Relaxed surfaces of RbVN2 (C2/c)

Miller indices refer to the conventional cell with roughly a = 5.9 Å, b = 11.8 Å, c = 8.3 Å, beta = 96.3°. A slab's termination, or an adsorbate's site, needn't be the most stable one. Unless it was free, the lattice is the bulk crystal's, which may come from another functional.

A (011) slab (32 N, 16 Rb and 16 V atoms), relaxed in r2SCAN+rVV10:
64
Lattice="5.8954 0 0 0.4977 14.5014 0 0 0 29.0331" pbc="T T F"
N 4.037 6.569 8.285
V 4.276 11.536 8.412
Rb 1.218 7.209 8.512
N 4.378 13.131 8.746
N 5.714 10.619 8.942
V 4.229 5.127 8.985
N 2.789 10.835 9.107
Rb 1.396 13.69 9.318
Rb 3.814 1.48 9.69
N 2.744 4.478 9.756
N 0.816 2.19 9.999
N 5.712 5.106 10.014
V 1.266 10.521 9.979
V 1.13 3.94 10.353
Rb 4.231 8.464 10.494
N 1.323 9.031 11.033
N 1.12 11.508 11.461
V 0.908 1.779 11.746
Rb 4.12 12.095 11.845
N 2.305 0.711 12.129
N 1.164 3.526 12.1
N 5.251 1.132 12.374
V 1.168 10.032 12.507
Rb 4.043 4.236 12.602
Rb 0.925 6.559 12.921
V 3.718 0.814 13.244
N 3.807 7.301 13.4
N 5.526 9.765 13.389
N 2.58 10.086 13.62
V 3.988 9.014 13.92
Rb 1.288 13.234 13.916
N 4.32 13.892 14.348
N 3.528 1.861 14.685
Rb 0.665 2.519 15.117
V 3.859 6.738 15.113
N 5.268 5.666 15.413
N 2.321 5.987 15.644
N 4.04 8.452 15.633
V 3.631 0.437 15.789
Rb 1.027 9.193 16.112
Rb 3.805 11.517 16.431
V 0.784 5.72 16.526
N 2.099 0.119 16.659
N 5.045 0.54 16.904
N 0.788 12.226 16.933
Rb 3.728 3.658 17.188
V 1.044 13.974 17.287
N 0.832 4.244 17.572
N 0.629 6.722 18
Rb 3.617 7.288 18.539
V 0.822 11.812 18.68
N 2.135 10.646 19.019
N 1.136 13.563 19.034
V 0.687 5.231 19.054
N 5.104 11.275 19.277
Rb 4.034 14.272 19.343
Rb 0.557 2.063 19.716
N 5.059 4.918 19.926
V 3.618 10.626 20.048
N 2.134 5.133 20.091
N 3.469 2.621 20.287
Rb 0.734 8.543 20.521
V 3.572 4.216 20.621
N 3.811 9.183 20.748

A (10-1) slab (40 N, 20 Rb and 20 V atoms), relaxed in r2SCAN+rVV10:
80
Lattice="9.757 0 0 0 12.0094 0 0 0 27.1" pbc="T T F"
V 8.477 8.544 7.983
V 3.599 9.471 7.983
Rb 2.892 1.247 8.407
Rb 7.771 4.757 8.407
N 0.177 7.732 8.592
N 3.219 7.891 8.581
N 7.022 7.887 8.646
N 2.144 10.128 8.646
N 8.098 10.123 8.581
N 5.056 10.282 8.592
N 0.157 2.472 8.68
N 5.036 3.533 8.68
Rb 7.041 1.101 8.769
Rb 2.163 4.903 8.769
V 1.643 8.479 9.295
V 6.522 9.535 9.295
V 0.208 2.526 10.355
V 5.086 3.479 10.355
N 4.626 1.77 10.94
N 9.505 4.235 10.94
Rb 4.673 6.906 10.911
Rb 9.552 11.108 10.911
N 1.674 8.396 11.047
N 6.552 9.618 11.047
N 1.674 1.656 11.071
N 6.553 4.349 11.071
N 8.392 1.937 11.168
N 3.514 4.068 11.168
Rb 8.537 6.983 11.293
Rb 3.659 11.031 11.293
V 3.169 2.415 11.748
V 8.047 3.59 11.748
V 1.779 8.498 12.854
V 6.658 9.516 12.854
Rb 6.209 1.149 13.331
Rb 1.331 4.855 13.331
N 6.235 7.881 13.43
N 1.356 10.133 13.43
N 3.268 2.245 13.55
N 8.147 3.76 13.55
N 3.268 7.781 13.55
N 8.147 10.233 13.55
N 0.302 7.881 13.67
N 5.18 10.133 13.67
Rb 0.327 1.149 13.769
Rb 5.206 4.855 13.769
V 4.757 8.498 14.246
V 9.636 9.516 14.246
V 3.368 2.415 15.352
V 8.246 3.59 15.352
Rb 7.756 6.983 15.807
Rb 2.877 11.031 15.807
N 7.901 1.937 15.932
N 3.023 4.068 15.932
N 4.862 1.656 16.029
N 9.74 4.349 16.029
N 4.863 8.396 16.053
N 9.741 9.618 16.053
N 1.91 1.77 16.16
N 6.789 4.235 16.16
Rb 1.863 6.906 16.19
Rb 6.742 11.108 16.19
V 6.329 2.526 16.745
V 1.45 3.479 16.745
V 4.893 8.479 17.805
V 0.014 9.535 17.805
Rb 9.252 1.101 18.331
Rb 4.374 4.903 18.331
N 6.379 2.472 18.42
N 1.501 3.533 18.42
N 6.359 7.732 18.508
N 3.317 7.891 18.519
N 9.271 7.887 18.454
N 4.393 10.128 18.454
N 8.196 10.123 18.519
N 1.481 10.282 18.508
Rb 3.644 1.247 18.693
Rb 8.523 4.757 18.693
V 7.816 8.544 19.117
V 2.938 9.471 19.117

A (131) slab (32 N, 16 Rb and 16 V atoms), relaxed in r2SCAN+rVV10:
64
Lattice="10.3411 0 0 4.8739 9.1852 0 0 0 27.2621" pbc="T T F"
N 3.725 4.569 7.947
V 8.282 4.189 8.229
N 6.686 4.733 8.429
N 9.485 5.37 8.652
N 3.216 1.685 8.842
Rb 12.22 6.808 8.843
Rb 10.78 0.974 8.924
V 3.039 3.303 9.142
V 4.935 5.079 9.057
Rb 7.743 7.63 9.316
Rb 6.047 1.608 9.444
N 8.792 3.108 9.514
N 4.771 6.823 9.627
N 11.689 3.69 9.86
V 10.105 4.332 10.043
N 4.421 3.885 10.256
N 10.313 8.031 10.934
V 4.57 7.563 11.227
N 13.249 8.224 11.449
N 5.858 8.79 11.568
N 9.854 5.048 11.66
Rb 3.571 1.266 11.941
Rb 6.915 4.411 11.874
V 9.712 6.798 12.103
V 11.61 8.546 12.086
Rb 9.494 1.812 12.432
Rb 12.89 4.946 12.382
N 6.547 1.063 12.649
N 5.159 6.637 12.669
N 8.09 7.177 12.742
V 6.437 7.851 12.988
N 11.029 7.292 13.232
N 1.771 2.39 14.031
V 6.363 1.831 14.275
N 4.71 2.504 14.52
N 7.641 3.045 14.593
N 6.252 8.619 14.613
Rb 13.646 7.87 14.83
Rb 10.251 4.736 14.881
V 1.19 1.136 15.176
V 3.087 2.883 15.159
Rb 9.229 8.416 15.321
Rb 5.884 5.271 15.388
N 2.946 4.633 15.602
N 6.942 0.892 15.694
N 9.891 1.458 15.813
V 8.23 2.118 16.036
N 2.486 1.65 16.328
N 8.378 5.797 17.006
V 13.036 5.349 17.219
N 11.451 5.991 17.402
N 8.029 2.858 17.635
N 4.008 6.574 17.748
Rb 6.752 8.073 17.819
Rb 5.057 2.052 17.946
V 9.76 6.379 18.12
V 7.864 4.603 18.205
Rb 12.36 8.708 18.338
Rb 10.92 2.874 18.419
N 9.583 7.997 18.42
N 3.315 4.311 18.61
N 6.113 4.948 18.833
V 4.517 5.493 19.033
N 9.074 5.113 19.315

A (22-1) slab (40 N, 20 Rb and 20 V atoms), relaxed in r2SCAN+rVV10:
80
Lattice="6.6892 0 0 -2.1593 16.8406 0 0 0 28.4448" pbc="T T F"
N 3.324 3.654 8.362
V 1.828 4.214 8.518
V 0.369 9.5 8.606
Rb 4.345 16.178 8.622
Rb 2.829 12.263 9.1
N 1.859 5.929 9.171
N -0.289 8.007 9.192
N 1.955 9.104 9.192
N 1.676 15.065 9.195
N -0.35 10.886 9.327
N 0.803 3.046 9.419
Rb 5.276 5.318 9.5
N -1.082 13.793 9.662
Rb 3.643 1.273 9.843
V 1.332 7.468 9.865
V 0.494 14.666 10.281
V -0.641 12.332 10.5
Rb 4.431 8.945 11.023
V 0.337 2.41 11.052
N 0.864 13.021 11.089
N 6.493 0.704 11.177
N 0.206 16.015 11.522
N 1.399 7.481 11.622
Rb 2.71 4.76 11.85
N 4.887 11.855 11.842
N 5.827 3.494 11.885
Rb 3.468 14.553 11.955
N 1.758 2.032 12.057
V 1.232 0.289 12.238
N 5.315 6.365 12.407
Rb 1.402 10.395 12.407
V 0.183 7.06 12.928
V 5.756 4.755 13.129
Rb 4.417 1.376 13.447
V 4.571 11.494 13.567
N 0.617 5.489 13.678
Rb 0.216 14.014 13.849
N 4.073 9.795 13.873
N -1.273 16.713 13.954
N 0.048 8.346 14.153
N 3.378 12.642 14.291
N 4.699 4.274 14.491
Rb 3.209 6.973 14.596
N -0.648 11.192 14.572
N 2.808 15.499 14.767
V -1.145 9.493 14.878
Rb 1.167 2.771 14.997
V 4.359 16.232 15.316
V 3.243 13.927 15.517
Rb 2.023 10.593 16.038
N 4.799 14.622 16.037
V 4.352 3.858 16.207
N 3.827 2.115 16.388
Rb -0.042 6.434 16.49
N 6.447 0.652 16.56
N 5.228 9.132 16.603
Rb 0.716 16.227 16.595
N 2.026 13.506 16.823
N 3.22 4.972 16.922
N 5.781 3.443 17.268
V 5.247 1.737 17.392
N 2.562 7.966 17.356
Rb -1.006 12.043 17.422
V 4.066 8.655 17.945
V 2.931 6.321 18.164
Rb 1.942 2.874 18.602
V 2.093 13.52 18.579
N 4.507 7.194 18.783
Rb -1.85 15.669 18.944
N 4.781 1.1 19.026
N 3.775 10.102 19.118
N 1.749 5.922 19.25
Rb 0.597 8.724 19.345
N 1.47 11.883 19.253
N 3.714 12.98 19.253
N 1.566 15.058 19.274
Rb 5.769 4.81 19.823
V 3.056 11.487 19.839
V 1.597 16.773 19.927
N 2.261 0.493 20.082

A (11-1) slab (24 N, 12 Rb and 12 V atoms), relaxed in r2SCAN+rVV10:
48
Lattice="6.6892 0 0 -2.3786 9.4627 0 0 0 28.9015" pbc="T T F"
N 3.549 5.837 8.193
Rb 4.003 8.559 8.25
Rb 5.099 3.502 8.598
V 2.725 0.637 9.056
N 0.941 4.771 9.272
N 1.555 1.85 9.364
V 2.546 5.739 9.479
N -0.119 8.59 9.787
N 4.2 0.727 9.973
V 1.513 3.511 10.295
N 3.07 4.295 10.544
N 2.579 7.349 10.471
V 1.42 8.562 10.826
Rb -1.033 5.984 11.177
Rb 0.214 0.383 11.736
N 0.533 3.362 11.829
N 1.124 8.703 12.566
Rb 3.771 2.284 12.668
Rb 2.622 6.027 13.181
V 0.238 3.502 13.571
N -1.477 7.732 13.795
N -0.961 4.814 13.94
V 0.106 8.541 14.058
N -0.233 1.931 14.304
N 1.726 3.489 14.597
V -0.991 6.341 14.843
N 2.454 0.606 14.962
N 0.591 7.151 15.106
V 1.256 1.918 15.33
Rb 3.182 8.855 15.72
Rb 4.412 3.136 16.234
N 4.68 6.179 16.336
N 0.96 2.058 17.072
Rb 1.28 5.037 17.166
Rb 0.148 8.898 17.724
V 4.384 6.32 18.076
N 5.113 1.125 18.358
N 3.225 7.534 18.431
V -0.02 1.908 18.606
N 3.983 4.693 18.929
N -0.766 6.292 19.115
V 3.257 9.143 19.422
N -0.062 3.57 19.538
N 0.552 0.649 19.629
V 5.458 4.782 19.846
Rb 3.084 1.918 20.304
Rb 1.801 6.323 20.651
N 2.255 9.046 20.709

A (11-2) slab (32 N, 16 Rb and 16 V atoms), relaxed in r2SCAN+rVV10:
64
Lattice="6.6892 0 0 1.7127 12.9936 0 0 0 28.8059" pbc="T T F"
Rb 1.748 6.519 8.154
N 2.877 0.053 8.446
V 4.787 9.058 8.37
N 3.597 10.313 8.399
V 3.263 12.127 8.491
Rb 5.45 1.728 8.647
N 0.634 4.117 8.981
N 4.201 7.626 9.176
N 6.035 9.282 9.514
N 2.28 12.54 9.9
V 6.503 4.701 10.283
Rb 2.347 2.194 10.424
N 4.859 3.857 10.513
N 6.738 6.576 10.54
V 5.507 7.774 10.496
Rb 2.034 9.402 10.778
Rb 5.34 11.517 11.203
N 5.486 1.192 11.632
V 1.786 12.975 11.615
N 7.027 3.789 11.819
V 5.451 3.019 11.941
Rb 2.906 5.58 11.95
N 4.854 8.219 12.083
N 1.501 0.259 12.675
N 8.036 11.565 12.663
N 4.547 3.482 13.448
V 3.971 8.779 13.57
Rb 6.508 6.157 13.706
N 2.368 8.004 13.735
V 2.756 11.87 13.734
N 4.013 10.549 13.778
Rb 4.2 0.433 14.249
Rb 0.946 2.482 14.557
N 2.845 5.36 15.028
V 4.102 4.039 15.072
N 4.491 7.905 15.071
Rb 7.04 9.752 15.1
V 2.888 7.13 15.236
N 2.312 12.427 15.358
N 3.645 2.656 16.131
N 5.512 4.343 16.143
N 2.004 7.689 16.723
Rb 3.953 10.329 16.856
V 8.097 12.889 16.865
N 6.521 12.12 16.987
N 6.349 1.723 17.174
V 5.073 2.934 17.191
Rb 1.519 4.392 17.603
Rb 4.825 6.506 18.028
V 1.352 8.134 18.31
N 6.809 9.332 18.266
N 1.999 12.052 18.293
Rb 2.799 0.722 18.382
V 7.045 11.207 18.523
N 4.579 3.369 18.906
N 7.513 6.627 19.292
N 2.658 8.283 19.63
N 6.224 11.792 19.825
Rb 6.385 1.188 20.159
V 3.595 3.781 20.315
N 2.269 2.862 20.36
N 3.262 5.596 20.407
V 2.071 6.851 20.436
Rb 5.11 9.389 20.651
